Relaxed structures from a DFT study of an N vacancy near the interface of Si3N4 on the polar faces of Al0.25Ga0.75N

They can include metastable forms and reference structures, such as a clean host or a free molecule. Learned potentials proposed many of the starting structures, and made any amorphous part.

A periodic cell (Al40Ga110H42N291Si100, charge +2, net moment 1 μB), relaxed in HSE06:
583
Lattice="11.0371 11.4701 0 -11.9201 11.4701 0 -0.3003 -0.2072 23.7841" pbc="T T T"
H -4.142 10.269 0.018
H 7.224 10.413 0.086
N -1.729 12.663 0.464
N 9.719 12.68 0.451
N -0.419 18.109 0.539
N 6.294 13.211 0.608
N -2.367 4.348 0.712
N -0.076 6.627 0.747
N -2.761 15.878 0.658
N -5.845 16.524 0.735
N 0.734 3.529 0.783
N 2.124 8.937 0.838
N -7.198 11.094 0.763
N -4.951 13.464 0.789
N -8.123 14.212 0.792
N 0.282 15.001 0.839
N 5.615 16.47 0.845
N 1.67 20.384 0.839
N -1.356 21.153 0.824
N -6.26 8.044 0.935
N 5.242 8.092 0.885
N -0.933 9.677 0.86
N 4.449 11.25 0.924
N -10.309 11.905 0.92
N 3.325 14.24 0.852
N -3.614 18.84 0.917
N 3.072 5.844 0.958
N -3.21 7.361 0.963
N -4.02 10.417 1.008
N 1.2 11.902 0.967
N 2.636 17.293 0.964
N 7.496 10.421 1.059
Ga 8.254 13.902 1.166
Ga -3.197 13.968 1.232
Al 0.395 1.706 1.333
Al -2.242 10.973 1.334
Al 9.277 10.96 1.339
Ga -1.78 19.332 1.345
Ga 2.554 4.121 1.435
Ga -0.558 4.813 1.449
Al 4.743 6.302 1.436
Ga 1.77 7.086 1.412
Ga 3.913 9.428 1.414
Al 0.827 10.206 1.433
Ga -5.395 11.751 1.401
Ga -8.58 12.39 1.414
Al -0.049 13.153 1.363
Ga 5.154 14.646 1.423
Ga -6.259 14.676 1.373
Ga -0.995 16.351 1.398
Ga -4.098 17.038 1.435
Ga 1.328 18.542 1.382
Al 0.395 21.676 1.412
Ga -3.67 5.564 1.492
Ga -1.405 7.89 1.453
Ga -7.596 9.348 1.497
Ga 2.906 12.4 1.48
Ga 2.08 15.607 1.498
Al 4.285 17.752 1.5
Ga -4.523 8.637 1.565
Ga 6.997 8.615 1.552
Ga 6.173 11.632 1.776
N -2.264 10.943 3.245
N 9.227 10.93 3.25
N -3.14 13.991 3.238
N 8.268 13.95 3.172
N 0.33 1.766 3.251
N -0.546 4.822 3.342
N 0.847 10.088 3.338
N -0.097 13.235 3.276
N -6.276 14.805 3.332
N -0.97 16.323 3.307
N -1.826 19.317 3.297
N 0.415 21.558 3.317
N 2.554 4.066 3.383
N -3.673 5.542 3.4
N 4.816 6.348 3.354
N 1.714 7.125 3.389
N -1.411 7.854 3.372
N -7.594 9.329 3.419
N 3.894 9.352 3.375
N -5.406 11.679 3.352
N -8.446 12.438 3.36
N 3.037 12.443 3.42
N 5.216 14.764 3.355
N 2.116 15.538 3.431
N -4.104 17.02 3.353
N 4.362 17.798 3.403
N 1.277 18.592 3.376
N -4.55 8.615 3.467
N 6.947 8.618 3.456
N 6.118 11.676 3.6
Al 3.031 5.837 3.911
Ga -10.248 11.927 3.908
Ga 1.223 11.927 3.938
Ga -1.839 12.72 3.943
Ga 9.636 12.712 3.929
Ga -4.938 13.49 3.907
Ga -2.731 15.757 3.948
Ga -1.362 21.115 3.942
Ga 0.797 3.516 3.973
Ga -2.308 4.265 3.951
Ga -0.053 6.604 4.007
Ga -3.18 7.345 4.021
Al -6.282 8.087 4.03
Al 5.2 8.097 4.002
Al 2.137 8.87 3.991
Ga -0.944 9.665 3.963
Ga -4.042 10.442 3.974
Ga -7.147 11.155 4.021
Ga 6.544 13.511 4.04
Ga -8.031 14.237 3.969
Ga 3.434 14.234 4.025
Ga 0.339 14.996 3.982
Al -5.845 16.536 3.958
Al 5.625 16.524 3.993
Al 2.577 17.312 3.953
Ga -0.485 18.08 4.001
Ga -3.594 18.803 3.984
Al 1.688 20.334 4
Ga 7.502 10.39 4.066
Ga 4.299 11.14 4.089
N 2.995 5.843 5.833
N -5.817 16.518 5.84
N -1.398 1.232 5.88
N 0.769 3.539 5.917
N -2.243 4.282 5.895
N -0.042 6.554 5.947
N -3.161 7.353 5.941
N -6.296 8.128 5.903
N 5.186 8.139 5.883
N -9.322 8.854 5.898
N 2.165 8.86 5.892
N -0.948 9.656 5.901
N -4.063 10.454 5.92
N -10.237 11.932 5.876
N 1.245 11.938 5.903
N -1.83 12.7 5.891
N -4.937 13.43 5.88
N -8.031 14.223 5.908
N 0.324 15.017 5.929
N -2.674 15.771 5.893
N 5.649 16.504 5.871
N 2.546 17.317 5.868
N -0.48 18.03 5.946
N -3.589 18.829 5.914
N -1.385 21.122 5.887
N 7.434 10.442 5.983
N -7.117 11.131 5.97
N 4.355 11.132 6.021
N 6.54 13.445 5.965
N 3.448 14.229 5.954
Ga 2.566 4.052 6.509
Al -0.505 4.795 6.519
Ga -3.618 5.548 6.51
Ga -6.715 6.323 6.532
Ga 4.77 6.322 6.499
Al 1.717 7.095 6.476
Ga -1.376 7.874 6.539
Ga -4.515 8.647 6.518
Ga 6.97 8.627 6.528
Al -7.591 9.368 6.523
Al 3.889 9.362 6.539
Ga -2.277 10.922 6.547
Al -5.379 11.686 6.52
Ga -8.473 12.435 6.543
Ga -3.166 13.97 6.505
Ga -6.254 14.731 6.51
Ga 2.113 15.527 6.543
Al -0.947 16.274 6.531
Ga -4.052 17.024 6.494
Al 1.271 18.569 6.503
Ga -1.812 19.344 6.542
Ga 0.378 1.735 6.551
Ga -2.714 2.498 6.552
Ga -10.647 10.147 6.551
Ga 0.829 10.15 6.554
Ga 9.224 10.918 6.569
Al 6.102 11.678 6.56
Ga 2.998 12.441 6.589
Ga -0.069 13.211 6.566
Ga 5.21 14.739 6.583
N -0.494 4.782 8.411
N -3.654 5.543 8.441
N 1.725 7.094 8.362
N -7.558 9.325 8.41
N 3.927 9.327 8.421
N -5.383 11.682 8.421
N -3.16 13.972 8.443
N -0.932 16.262 8.424
N -4.091 17.022 8.426
N 1.281 18.565 8.389
N 0.414 1.692 8.517
N -2.72 2.498 8.479
N 2.611 4.002 8.463
N -6.653 6.311 8.487
N 4.83 6.313 8.454
N -1.378 7.907 8.475
N -4.535 8.622 8.455
N 6.949 8.621 8.461
N -10.632 10.186 8.518
N 0.847 10.193 8.518
N -2.268 10.917 8.491
N 9.218 10.916 8.511
N 6.097 11.687 8.456
N -8.498 12.462 8.498
N 2.981 12.475 8.542
N -0.027 13.173 8.53
N -6.282 14.752 8.464
N 5.186 14.754 8.525
N 2.165 15.477 8.497
N -1.814 19.381 8.479
Ga -2.281 4.309 9.043
Ga -0.04 6.598 9.006
Ga -3.169 7.352 9.02
Al -6.257 8.089 9.033
Al 5.226 8.081 9.025
Ga -7.167 11.13 9.049
Ga -2.724 15.778 9.029
Al -5.812 16.499 9.035
Ga -0.482 18.072 9.034
Ga -3.602 18.822 9.021
Ga -1.387 1.234 9.124
Ga 0.843 3.508 9.112
Al -5.371 5.034 9.073
Ga 3.025 5.814 9.059
Ga -9.323 8.855 9.113
Ga 2.153 8.854 9.094
Ga -4.05 10.405 9.078
Ga 7.43 10.407 9.094
Ga 4.311 11.134 9.075
Ga -1.834 12.706 9.107
Ga -4.934 13.464 9.07
Ga 6.54 13.467 9.118
Al -8.014 14.217 9.061
Al 3.45 14.23 9.127
Ga 0.396 14.986 9.14
Ga 2.576 17.286 9.101
Ga -0.921 9.693 9.18
Al -10.197 11.919 9.153
Al 1.273 11.926 9.169
Ga -1.356 21.16 9.2
N -0.015 6.634 10.926
N -3.134 7.366 10.928
N -6.261 8.082 10.92
N 5.223 8.075 10.905
N -7.994 14.208 10.947
N -5.788 16.462 10.928
N -3.569 18.844 10.926
N -2.278 4.309 10.962
N -5.341 4.999 10.964
N 2.972 5.837 11.001
N -4.033 10.399 11.036
N -7.202 11.038 10.987
N 4.274 11.049 11.014
N -1.844 12.762 11.048
N -4.864 13.437 11.036
N 3.461 14.236 11.023
N -2.725 15.78 10.953
N 2.524 17.31 11.046
N -0.46 18.11 10.956
N -1.406 1.295 11.061
N 0.829 3.482 11.109
N -9.296 8.801 11.08
N 2.186 8.804 11.051
N 7.436 10.413 11.056
N -10.217 11.913 11.074
N 1.25 11.927 11.086
N 6.603 13.452 11.088
N 0.377 14.967 11.136
N -0.916 9.75 11.191
N -1.357 21.221 11.217
Ga -0.498 4.858 11.507
Ga 4.785 6.263 11.536
Ga -0.955 16.334 11.531
Al 0.367 1.691 11.629
Al -2.682 2.581 11.598
Ga -3.607 5.611 11.607
Ga -6.694 6.272 11.556
Al 1.676 7.068 11.628
Ga -1.376 7.896 11.58
Ga -4.487 8.589 11.562
Ga 6.993 8.592 11.553
Al -7.545 9.262 11.598
Al 3.936 9.26 11.569
Ga -5.439 11.626 11.563
Ga 6.029 11.636 11.608
Al -0.085 13.177 11.647
Al -3.126 14.043 11.571
Ga -6.237 14.679 11.582
Ga 5.229 14.701 11.641
Ga -4.06 17.085 11.581
Ga -1.82 19.367 11.612
Ga 2.635 4.035 11.696
Ga -2.337 11.021 11.741
Ga -8.426 12.429 11.677
Ga 3.035 12.433 11.716
Al 1.226 18.538 11.681
Ga 0.946 10.117 11.829
Ga 9.139 11.026 11.759
Ga 2.158 15.529 11.79
Ga -10.528 10.114 11.862
H 0.25 1.416 13.198
H -0.201 12.968 13.228
H -8.166 12.588 13.261
H 3.274 12.593 13.299
N -2.508 2.958 13.406
N -0.657 5.208 13.427
N 5.019 6.095 13.436
N 6.991 8.286 13.439
N -5.787 11.464 13.394
N 5.665 11.509 13.448
N -2.969 14.409 13.382
N 3.064 4.163 13.541
N -3.381 5.758 13.529
N -6.464 6.105 13.451
N 1.401 7.179 13.492
N -1.481 7.819 13.475
N -4.487 8.269 13.453
N 4.077 8.696 13.505
N -1.131 16.668 13.459
N -3.847 17.236 13.5
N -1.933 19.282 13.507
N -7.416 8.681 13.554
N 0.943 18.614 13.558
N -6.282 14.568 13.673
N 2.498 15.76 13.669
H 0.017 4.537 13.834
N -9.898 9.818 13.81
N 1.577 9.868 13.76
N -2.873 11.466 13.792
N 8.591 11.488 13.816
N 5.13 14.623 13.757
H -7.217 9.615 13.944
H 4.293 9.628 13.893
H -5.304 14.798 13.88
Si -2.772 16.032 13.931
H -0.467 16.002 13.878
Si -2.282 4.575 13.959
Si -3.067 7.407 14.007
Si -5.981 7.612 14.036
Si 5.506 7.61 14.006
H 6.098 14.891 13.962
Si -3.529 18.88 14.011
Si -0.198 6.847 14.057
Si -7.289 16.065 14.145
Si -0.666 18.304 14.124
H 0.464 2.572 14.16
Si 2.395 8.377 14.23
Si 4.096 16.14 14.216
H -2.134 10.974 14.345
H 0.01 14.121 14.315
Si 1.945 19.803 14.307
H 9.327 10.986 14.362
Si -6.275 12.795 14.408
Si -4.494 11.171 14.463
Si 6.975 11.216 14.499
Si 5.187 12.847 14.465
Si -3.063 13.182 14.559
Si 8.429 13.207 14.583
N 0.604 3.327 14.843
Si 2.231 3.807 14.957
Si 0.892 10.646 15.049
N 0.105 14.868 15.013
Si -10.584 10.565 15.111
N -4.64 12.835 15.136
Si 1.719 15.392 15.133
N 6.842 12.88 15.169
N -10.374 12.233 15.387
N 1.079 12.31 15.396
N -0.809 10.652 15.515
N -1.248 22.094 15.527
N -2.138 4.323 15.625
N -2.725 15.776 15.598
N 5.722 7.663 15.718
N -2.981 7.849 15.715
N -7.218 11.919 15.718
N -8.537 14.174 15.692
N 2.922 14.24 15.727
N -3.468 19.333 15.726
N -1.326 1.827 15.763
N -0.35 6.764 15.817
N -5.778 7.647 15.75
N -4.864 10.164 15.767
N 6.623 10.217 15.818
N 4.232 11.99 15.797
N -1.822 13.298 15.785
N 2.054 5.257 15.927
N 2.835 8.077 15.905
N -7.13 16.218 15.882
N 4.233 16.355 15.948
N -0.857 18.249 15.882
Si -0.733 3.425 15.961
N -8.664 8.032 15.999
Si -1.311 14.924 16.026
Si -0.079 0.77 16.134
Si -8.847 12.596 16.097
Si -0.544 12.266 16.15
Si 2.581 12.68 16.165
H -2.903 16.557 16.212
H -2.323 5.052 16.302
Si -4.424 8.578 16.27
Si 7.037 8.616 16.3
N 1.477 16.729 16.275
N 1.303 10.054 16.647
Si -1.637 7.502 16.74
Si -7.099 7.946 16.729
Si 4.384 7.909 16.668
N -10.219 9.971 16.749
Si -6.187 10.852 16.739
Si 3.451 5.351 16.845
Si 0.662 5.722 16.807
Si 5.28 10.897 16.766
Si -7.37 14.777 16.82
Si 4.082 14.871 16.834
Si -2.144 19.038 16.764
H -5.504 13.525 16.939
H 5.974 13.578 16.866
Si 0.017 17.215 17.018
Si -0.334 10.149 17.11
Si 2.973 16.909 17.06
Si -0.827 21.637 17.149
N -0.052 4.168 17.327
Si 2.548 9.198 17.264
N 4.283 9.572 17.307
Si -8.973 9.145 17.449
N -7.238 9.587 17.358
N 5.293 13.931 17.549
N -0.871 15.67 17.478
N -6.239 13.801 17.599
H -4.827 5.939 17.702
N 4.038 6.612 17.777
N -1.028 8.783 17.765
N -9.177 12.739 17.758
N 2.172 12.854 17.835
H -5.156 17.523 17.765
N -1.671 20.383 17.803
N -0.169 0.278 17.86
N -2.171 6.373 17.893
N -0.554 11.727 17.864
N 3.45 4.048 18.021
N -4.415 8.756 17.992
N 7.044 8.808 18.042
N -5.044 11.567 18.003
N -2.567 17.891 17.962
N 3.596 18.214 17.959
N 6.369 11.642 18.077
N 3.06 15.518 18.072
H -9.75 12.023 18.18
H 1.492 12.177 18.154
H -3.086 13.538 18.405
N 0.116 18.214 18.45
Si -3.702 6.1 18.629
H -2.395 2.755 18.697
Si -4.073 10.341 18.71
Si -9.265 14.154 18.713
Si -4.019 17.439 18.701
Si 7.306 10.391 18.764
Si 2.194 14.267 18.804
Si -0.194 3.621 18.942
N 2.187 8.88 18.92
Si -1.855 15.317 18.916
N -1.488 2.428 18.991
Si -5.987 12.677 18.985
Si 5.561 12.943 18.985
N -2.254 13.615 18.987
N -9.398 8.84 19.189
N -3.574 15.853 19.195
Si -1.395 17.981 19.235
Si -1.114 0.748 19.259
N -2.444 10.552 19.311
Si -1.539 12.074 19.283
Si 4.34 5.957 19.416
Si -1.314 9.117 19.435
N 8.911 10.715 19.374
N 1.131 2.728 19.506
Si -1.516 6.02 19.468
Si -1.848 20.788 19.493
N -2.984 4.824 19.575
Si 6.431 8.109 19.555
Si -5.073 8.232 19.559
Si 3.775 17.849 19.687
N -0.07 5.212 19.752
N -6.988 11.419 19.778
N 0.777 14.492 19.809
Si 1.11 18.743 19.791
N 4.882 7.57 19.884
N 4.592 11.731 19.906
N -6.446 16.199 19.919
N -1.03 16.446 19.942
N -8.244 13.816 20.027
N -4.088 7.01 20.105
N -6.669 8.028 20.11
Si 3.25 8.053 20.056
Si 1.753 10.081 20.143
N 3.258 13.975 20.103
N 4.961 16.545 20.097
N 2.083 17.351 20.128
N -4.455 18.359 20.136
N -1.609 7.617 20.19
N -4.867 9.834 20.151
N 6.463 9.75 20.241
N -5.531 13.824 20.248
N 5.968 14.179 20.188
N -2.052 19.258 20.171
N 2.764 6.334 20.279
N 0.055 9.795 20.308
Si -4.804 15.397 20.271
Si -4.37 4.303 20.42
Si -9.789 10.045 20.437
N -9.799 11.75 20.351
N 1.771 11.785 20.452
Si 0.635 16.133 20.475
N -0.506 21.359 20.452
Si -8.193 12.214 20.631
Si -7.019 14.737 20.618
Si 4.428 15.008 20.633
Si -6.751 9.794 20.653
Si 3.323 12.432 20.735
Si 1.119 1.58 20.832
Si 1.169 5.902 20.885
Si 4.872 10.334 20.85
H -0.319 10.534 20.913
Si 0.663 13.06 20.915
N -0.482 0.93 21.011
N 3.289 9.52 21.026
N -0.919 12.34 21.009
H -0.847 22.182 20.962
Si -2.877 7.451 21.345
H 0.257 8.152 21.343
Si -3.247 18.877 21.322
N 0.216 18.845 21.407
H -0.334 19.703 21.355
N -8.369 9.894 21.538
N 0.596 7.306 21.779
Si -4.257 10.158 21.754
Si 7.358 10.215 21.758
N 8.008 11.862 21.899
N -3.563 11.793 21.973
H 7.19 12.459 21.982
N -4.575 15.733 22.001
N 8.208 8.827 22.147
H -4.372 12.397 22.142
N -4.208 4.37 22.159
N -3.297 8.828 22.195
N -5.977 10.2 22.238
N -7.391 15.11 22.249
N 0.3 16.31 22.19
N -2.411 17.52 22.22
Si -1.612 1.32 22.337
N 1.662 2.405 22.265
N 0.708 5.003 22.324
N -2.043 6.043 22.29
H 5.502 6.116 22.306
N -7.891 12.43 22.308
N 4.031 15.228 22.309
N -1.382 3.096 22.355
N 5.697 10.671 22.352
N 3.682 12.562 22.404
Si -2.114 12.712 22.376
N 1.202 13.794 22.391
N -1.818 14.494 22.363
H -6.022 6.229 22.526
Si -0.638 17.725 22.504
Si -2.576 4.41 22.741
Si -2.977 15.869 22.67
Si 0.381 3.439 22.821
Si -0.359 6.297 22.785
Si -7.462 10.852 22.802
Si -6.144 16.208 22.767
Si -8.528 13.914 22.851
Si 2.906 14.021 22.916
Si -0.11 14.832 22.901
Si 5.272 16.292 22.889
Si 4.899 11.839 23.338
H 1.834 8.683 23.602
H -1.298 9.421 23.624
H 1.445 20.16 23.604
H -1.704 20.933 23.586
H -3.532 7.289 23.737
H -6.533 7.873 23.7
H 4.986 7.891 23.65
H -3.964 18.764 23.692
